Relaxed crystal structures

Rh3InPbS2 (R-3m), relaxed in r2SCAN:
{"group": "R-3m", "cell": {"a": 5.683, "c": 13.796}, "sites": [["Rh", "9d", 0.5, 0, 0.5], ["In", "3b", 0, 0, 0.5], ["Pb", "3a", 0, 0, 0], ["S", "6c", 0, 0, 0.2829]]}

CsRh3Pb5 (P6/mmm), relaxed in r2SCAN:
{"group": "P6/mmm", "cell": {"a": 5.661, "c": 9.675}, "sites": [["Cs", "1a", 0, 0, 0], ["Rh", "3g", 0.5, 0, 0.5], ["Pb", "1b", 0, 0, 0.5], ["Pb", "4h", "1/3", "2/3", 0.2662]]}

Cs2Rh3Hg2Pb5 (P6/mmm), relaxed in r2SCAN:
{"group": "P6/mmm", "cell": {"a": 5.688, "c": 13.605}, "sites": [["Cs", "2e", 0, 0, 0.1681], ["Rh", "3g", 0.5, 0, 0.5], ["Pb", "1b", 0, 0, 0.5], ["Pb", "4h", "1/3", "2/3", 0.3347], ["Hg", "2c", "1/3", "2/3", 0]]}

Cs2Rh3Hg2Pb5 (P-62m), relaxed in r2SCAN:
{"group": "P-62m", "cell": {"a": 5.733, "c": 13.41}, "sites": [["Cs", "2e", 0, 0, 0.3304], ["Rh", "3f", 0.4642, 0, 0], ["Hg", "2d", "1/3", "2/3", 0.5], ["Pb", "1a", 0, 0, 0], ["Pb", "4h", "1/3", "2/3", 0.1656]]}

Cs2Rh3Tl2Pb5 (P-62m), relaxed in r2SCAN:
{"group": "P-62m", "cell": {"a": 5.818, "c": 12.002}, "sites": [["Cs", "2e", 0, 0, 0.3329], ["Rh", "3f", 0.4587, 0, 0], ["Tl", "2d", "1/3", "2/3", 0.5], ["Pb", "1a", 0, 0, 0], ["Pb", "4h", "1/3", "2/3", 0.1829]]}

Cs2Rh3Hg3Pb4 (P6/mmm), relaxed in r2SCAN:
{"group": "P6/mmm", "cell": {"a": 5.702, "c": 13.372}, "sites": [["Cs", "2e", 0, 0, 0.3283], ["Rh", "3f", 0.5, 0, 0], ["Hg", "1a", 0, 0, 0], ["Hg", "2d", "1/3", "2/3", 0.5], ["Pb", "4h", "1/3", "2/3", 0.1641]]}

RhPb (P-62m), relaxed in r2SCAN:
{"group": "P-62m", "cell": {"a": 5.723, "c": 4.449}, "sites": [["Rh", "3f", 0.4711, 0, 0], ["Pb", "1a", 0, 0, 0], ["Pb", "2d", "1/3", "2/3", 0.5]]}
